Relaxed structures: Pm-3m Sr3SnO(110) on P63/mcm Ti5Si3(10-10)

1 cell of Sr3SnO(110) on 1 of Ti5Si3(10-10), with [001] along [0001]; the film is strained by +2.5% and −0.5% in the plane and −0.2% along its normal. The learned potential PET-MAD placed the film on the substrate, for up to three pairs of terminations. DFT then relaxed up to 6 Å on each side of the interface, with the rest of the substrate held and the rest of the film rigid, and the same atoms of each slab alone.

The interface (4 O, 12 Si, 4 Sn, 12 Sr and 20 Ti atoms), relaxed in r2SCAN+rVV10:
52
Lattice="5.1035 0 0 0 7.44 0 0 0 40.32" pbc="T T F"
Ti 1.276 1.011 7.04
Ti 3.826 6.434 7.04
Ti 0.002 3.72 7.468
Ti 2.549 3.722 7.466
Si 3.829 1.453 7.685
Si 1.275 5.988 7.689
Si 1.278 2.285 9.231
Si 3.829 5.155 9.23
Ti 0 0.001 9.528
Ti 2.552 0 9.527
Ti 3.828 2.781 10.112
Ti 1.276 4.658 10.112
Si 3.828 0.802 11.698
Ti 1.276 1.86 11.698
Ti 3.828 5.58 11.698
Si 1.276 6.638 11.698
Ti 3.828 2.777 13.312
Ti 1.276 4.636 13.294
Ti 2.555 0 13.854
Ti 5.1 0 13.854
Si 1.276 2.241 14.212
Si 3.827 5.175 14.188
Si 1.276 5.975 15.623
Si 3.827 1.447 15.693
Ti 2.552 3.711 15.929
Ti 5.103 3.711 15.927
Ti 3.828 6.481 16.451
Ti 1.276 0.896 16.551
Si 1.273 2.916 17.999
Si 3.831 4.548 18.014
Ti 1.278 5.431 18.149
Ti 3.825 2.128 18.333
Sr 3.828 6.873 19.79
O 3.826 1.805 20.287
Sr 1.275 2.067 20.798
Sn 1.276 5.788 21.335
Sr 3.827 4.013 22.698
Sr 3.827 0.212 23.05
Sn 1.275 2.062 24.615
Sr 1.276 5.673 24.705
O 3.827 5.745 24.684
Sr 3.828 0.129 26.482
Sr 3.828 3.849 26.482
Sr 1.275 1.931 28.272
O 3.826 1.995 28.268
Sn 1.275 5.783 28.3
Sr 3.827 3.986 29.924
Sr 3.83 0.246 30.325
Sn 1.277 2.085 31.792
O 3.824 5.43 31.923
Sr 1.275 5.813 31.995
Sr 3.826 3.411 33.325

The strained slab of Pm-3m Sr3SnO(110) alone (4 O, 4 Sn and 12 Sr atoms), relaxed in r2SCAN+rVV10:
20
Lattice="5.1035 0 0 0 7.44 0 0 0 26.88" pbc="T T F"
Sr 3.829 7.077 6.596
O 3.829 1.635 8.022
Sr 1.277 2.03 7.982
Sn 1.278 5.753 8.144
Sr 3.829 3.889 9.624
Sr 3.829 0.194 9.989
Sn 1.278 2.012 11.613
Sr 1.278 5.603 11.651
O 3.83 5.642 11.659
Sr 3.83 0.056 13.44
Sr 3.83 3.776 13.44
Sr 1.278 1.859 15.23
O 3.829 1.922 15.226
Sn 1.278 5.711 15.258
Sr 3.83 3.913 16.883
Sr 3.833 0.173 17.283
Sn 1.28 2.012 18.749
O 3.827 5.357 18.881
Sr 1.278 5.74 18.953
Sr 3.829 3.338 20.283

The interface (4 O, 12 Si, 4 Sn, 12 Sr and 20 Ti atoms), relaxed in r2SCAN+rVV10:
52
Lattice="5.1035 0 0 0 7.44 0 0 0 40.32" pbc="T T F"
Si 1.276 2.251 6.796
Si 3.826 5.204 6.795
Ti 0 0.006 7.164
Ti 2.55 0.009 7.166
Ti 1.278 4.681 7.638
Ti 3.833 2.777 7.653
Si 3.83 0.818 9.298
Ti 1.277 1.898 9.333
Ti 3.825 5.544 9.333
Si 1.274 6.625 9.296
Ti 3.826 2.793 10.913
Ti 1.274 4.647 10.911
Ti 0.001 0 11.441
Ti 2.552 0.001 11.44
Si 1.276 2.261 11.821
Si 3.828 5.179 11.821
Si 3.828 1.459 13.211
Si 1.276 5.981 13.211
Ti 2.554 3.715 13.6
Ti 5.102 3.715 13.599
Ti 3.828 6.502 14.099
Ti 1.276 0.929 14.185
Ti 3.827 1.874 15.692
Ti 1.277 5.62 15.724
Si 1.275 2.982 15.781
Si 3.83 4.509 15.764
Ti 3.828 6.672 17.044
Ti 1.277 1.057 17.395
Ti 0.02 3.805 17.992
Ti 2.534 3.805 17.989
Si 3.83 1.581 18.219
Si 1.279 6.133 18.221
Sr 3.832 6.417 20.101
Sr 1.277 1.251 20.83
Sn 1.282 4.6 20.993
O 3.849 0.879 21.542
Sr 3.836 2.942 22.775
Sr 3.845 6.837 23.351
Sr 1.29 4.613 24.833
Sn 1.291 1.053 24.915
O 3.841 4.714 24.851
Sr 3.842 2.799 26.689
Sr 3.842 6.519 26.689
Sr 1.29 0.882 28.479
O 3.841 0.945 28.474
Sn 1.29 4.734 28.506
Sr 3.841 2.936 30.131
Sr 3.844 6.636 30.531
Sn 1.291 1.035 31.998
O 3.839 4.38 32.13
Sr 1.29 4.763 32.202
Sr 3.841 2.361 33.532

The interface (4 O, 12 Si, 4 Sn, 12 Sr and 20 Ti atoms), relaxed in r2SCAN+rVV10:
52
Lattice="5.1035 0 0 0 7.44 0 0 0 40.32" pbc="T T F"
Si 1.265 2.916 6.813
Si 3.837 4.53 6.814
Ti 3.82 1.917 6.917
Ti 1.281 5.529 6.916
Ti 1.275 0.944 8.396
Ti 3.829 6.496 8.397
Ti 0 3.72 8.965
Ti 2.552 3.721 8.958
Si 3.826 1.449 9.347
Si 1.276 5.991 9.346
Si 1.278 2.254 10.722
Si 3.828 5.185 10.723
Ti 0 0 11.114
Ti 2.552 0 11.114
Ti 3.828 2.79 11.631
Ti 1.276 4.65 11.631
Ti 1.276 1.845 13.234
Ti 3.828 5.6 13.221
Si 3.828 0.8 13.256
Si 1.276 6.644 13.259
Ti 3.826 2.791 14.824
Ti 1.274 4.674 14.86
Ti 2.554 7.435 15.437
Ti 5.101 7.431 15.437
Si 1.273 2.247 15.728
Si 3.824 5.19 15.695
Si 3.832 1.489 17.213
Ti 0.011 3.769 17.357
Ti 2.541 3.763 17.358
Si 1.278 6.02 17.352
Ti 3.83 6.472 17.984
Ti 1.279 1.039 18.093
Sr 3.835 2.487 20.072
Sr 1.279 4.864 20.719
Sn 1.285 0.753 21.095
O 3.854 4.46 21.477
Sr 3.839 6.46 22.844
Sr 3.848 2.948 23.31
Sr 1.292 0.765 24.832
O 3.844 0.85 24.873
Sn 1.294 4.612 24.917
Sr 3.844 2.662 26.696
Sr 3.844 6.382 26.696
Sn 1.292 0.877 28.514
Sr 1.292 4.465 28.486
O 3.843 4.528 28.482
Sr 3.844 6.519 30.139
Sr 3.846 2.779 30.539
Sn 1.294 4.618 32.006
O 3.841 0.523 32.137
Sr 1.292 0.906 32.209
Sr 3.843 5.944 33.539
